Relaxed structures: Fm-3m Cu(100) on Cmcm HfSi2(001)

8 cells of Cu(100) on 2 of HfSi2(001), with [001] along [100]; the film is strained by +2.2% and +1.8% in the plane and −3.0% along its normal. The learned potential PET-MAD placed the film on the substrate, for up to three pairs of terminations. DFT then relaxed up to 6 Å on each side of the interface, with the rest of the substrate held and the rest of the film rigid, and the same atoms of each slab alone.

The interface (56 Cu, 14 Hf and 28 Si atoms), relaxed in r2SCAN+rVV10:
98
Lattice="3.6495 0 0 0 14.542 0 0 0 38.4" pbc="T T F"
Si 0.005 6.727 7.586
Si 1.829 13.998 7.586
Hf 0.001 1.518 7.852
Si 1.83 3.585 7.862
Hf 1.826 8.789 7.852
Si 0.005 10.856 7.862
Si 0.002 3.642 9.538
Hf 1.826 5.769 9.51
Si 1.827 10.913 9.538
Hf 0.002 13.04 9.51
Si 1.826 0.724 9.578
Si 0.001 7.995 9.578
Hf 0 1.536 11.407
Si 1.827 3.64 11.417
Si 0.002 6.465 11.388
Hf 1.825 8.807 11.407
Si 0.002 10.911 11.417
Si 1.826 13.736 11.388
Si 1.825 0.776 13.211
Si 0 3.636 13.211
Hf 1.825 5.737 13.211
Si 0 8.047 13.211
Si 1.825 10.908 13.211
Hf 0 13.007 13.211
Hf 0.001 1.518 15.026
Si 1.826 3.634 15.047
Si 0 6.5 15.029
Hf 1.825 8.799 15.034
Si 1.825 13.744 15.048
Si 0 10.915 15.053
Si 1.826 0.714 16.846
Si 0.001 3.657 16.863
Hf 1.826 5.75 16.855
Si 0 7.997 16.865
Si 1.825 10.908 16.909
Hf 0.001 13.057 16.942
Hf 0.002 1.562 18.514
Hf 1.825 8.744 18.628
Si 0 10.906 18.565
Si 0.002 6.483 18.71
Si 1.827 3.596 18.771
Si 1.828 14.058 18.945
Cu 1.828 5.557 20.107
Cu 1.831 12.136 20.379
Cu 1.828 1.519 20.547
Cu 0.004 3.507 20.476
Cu 0.004 14.048 20.452
Cu 0.005 7.299 20.771
Cu 0.006 10.412 20.75
Cu 1.831 8.851 21.159
Cu 0.004 1.544 22.205
Cu 1.83 3.417 22.203
Cu 0.005 5.192 22.23
Cu 1.83 14.199 22.208
Cu 0.006 12.446 22.304
Cu 1.83 6.863 22.419
Cu 1.831 10.766 22.489
Cu 0.006 8.84 22.65
Cu 1.83 1.55 23.975
Cu 0.005 3.349 23.993
Cu 0.006 14.31 24.002
Cu 1.831 5.102 24.056
Cu 0.006 6.921 24.102
Cu 0.006 10.717 24.132
Cu 1.831 12.544 24.093
Cu 1.831 8.81 24.154
Cu 0.006 1.552 25.785
Cu 1.831 3.37 25.785
Cu 0.006 5.188 25.785
Cu 1.831 7.005 25.785
Cu 0.006 8.823 25.785
Cu 1.831 10.641 25.785
Cu 0.006 12.459 25.785
Cu 1.831 14.276 25.785
Cu 1.83 1.553 27.483
Cu 0.005 3.37 27.483
Cu 1.83 5.188 27.483
Cu 0.005 7.006 27.483
Cu 1.83 8.824 27.483
Cu 0.005 10.641 27.483
Cu 1.83 12.459 27.483
Cu 0.005 14.277 27.483
Cu 0.003 1.551 29.213
Cu 1.828 3.369 29.213
Cu 0.003 5.187 29.213
Cu 1.828 7.004 29.213
Cu 0.003 8.822 29.213
Cu 1.828 10.64 29.213
Cu 0.003 12.458 29.213
Cu 1.828 14.275 29.213
Cu 1.827 1.551 30.878
Cu 0.002 3.368 30.878
Cu 1.827 5.186 30.878
Cu 0.002 7.004 30.878
Cu 1.827 8.822 30.878
Cu 0.002 10.639 30.878
Cu 1.827 12.457 30.878
Cu 0.002 14.275 30.878

The slab of Cmcm HfSi2(001) alone (14 Hf and 28 Si atoms), relaxed in r2SCAN+rVV10:
42
Lattice="3.6495 0 0 0 14.542 0 0 0 25.6" pbc="T T F"
Si 0.005 6.727 7.175
Si 1.829 13.998 7.175
Hf 0.001 1.518 7.44
Hf 1.826 8.789 7.44
Si 1.83 3.585 7.451
Si 0.005 10.856 7.451
Si 0.002 3.642 9.126
Hf 1.826 5.769 9.098
Si 1.827 10.913 9.126
Hf 0.002 13.04 9.098
Si 1.826 0.724 9.166
Si 0.001 7.995 9.166
Hf 0 1.536 10.995
Si 1.827 3.64 11.006
Si 0.002 6.465 10.977
Hf 1.825 8.807 10.995
Si 0.002 10.911 11.006
Si 1.826 13.736 10.977
Si 1.825 0.776 12.799
Si 0 3.636 12.799
Hf 1.825 5.737 12.799
Si 0 8.047 12.799
Si 1.825 10.908 12.799
Hf 0 13.007 12.799
Hf 0 1.524 14.622
Si 1.825 3.64 14.639
Si 0 6.493 14.637
Hf 1.825 8.795 14.622
Si 0 10.911 14.639
Si 1.825 13.764 14.637
Si 1.825 0.762 16.441
Si 0 8.033 16.441
Si 0 3.641 16.515
Hf 1.825 5.782 16.518
Si 1.825 10.912 16.515
Hf 0 13.053 16.518
Hf 0 1.502 18.181
Si 1.825 3.596 18.2
Hf 1.825 8.773 18.181
Si 0 10.867 18.2
Si 0 6.735 18.41
Si 1.825 14.006 18.41

The strained slab of Fm-3m Cu(100) alone (56 Cu atoms), relaxed in r2SCAN+rVV10:
56
Lattice="3.6495 0 0 0 14.542 0 0 0 24" pbc="T T F"
Cu 1.834 1.562 6.915
Cu 0.009 3.38 6.914
Cu 1.834 5.197 6.914
Cu 0.009 7.016 6.914
Cu 1.834 8.833 6.913
Cu 0.009 10.65 6.914
Cu 1.834 12.469 6.914
Cu 0.009 14.287 6.914
Cu 0.01 1.562 8.574
Cu 1.834 3.38 8.573
Cu 0.01 5.198 8.573
Cu 1.834 7.016 8.573
Cu 0.01 8.833 8.573
Cu 1.834 10.651 8.573
Cu 0.01 12.468 8.573
Cu 1.834 14.286 8.573
Cu 1.835 1.562 10.293
Cu 0.01 3.38 10.293
Cu 1.835 5.198 10.293
Cu 0.01 7.015 10.293
Cu 1.835 8.833 10.293
Cu 0.01 10.651 10.293
Cu 1.835 12.468 10.293
Cu 0.01 14.286 10.293
Cu 0.01 1.562 12.002
Cu 1.835 3.38 12.002
Cu 0.01 5.198 12.002
Cu 1.835 7.015 12.002
Cu 0.01 8.833 12.002
Cu 1.835 10.651 12.002
Cu 0.01 12.469 12.002
Cu 1.835 14.286 12.002
Cu 1.834 1.563 13.7
Cu 0.01 3.38 13.7
Cu 1.834 5.198 13.7
Cu 0.01 7.016 13.7
Cu 1.834 8.834 13.7
Cu 0.01 10.651 13.7
Cu 1.834 12.469 13.7
Cu 0.01 14.287 13.7
Cu 0.007 1.561 15.43
Cu 1.832 3.379 15.43
Cu 0.007 5.197 15.43
Cu 1.832 7.014 15.43
Cu 0.007 8.832 15.43
Cu 1.832 10.65 15.43
Cu 0.007 12.468 15.43
Cu 1.832 14.285 15.43
Cu 1.832 1.561 17.096
Cu 0.007 3.378 17.096
Cu 1.832 5.196 17.096
Cu 0.007 7.014 17.096
Cu 1.832 8.832 17.096
Cu 0.007 10.649 17.096
Cu 1.832 12.467 17.096
Cu 0.007 14.285 17.096
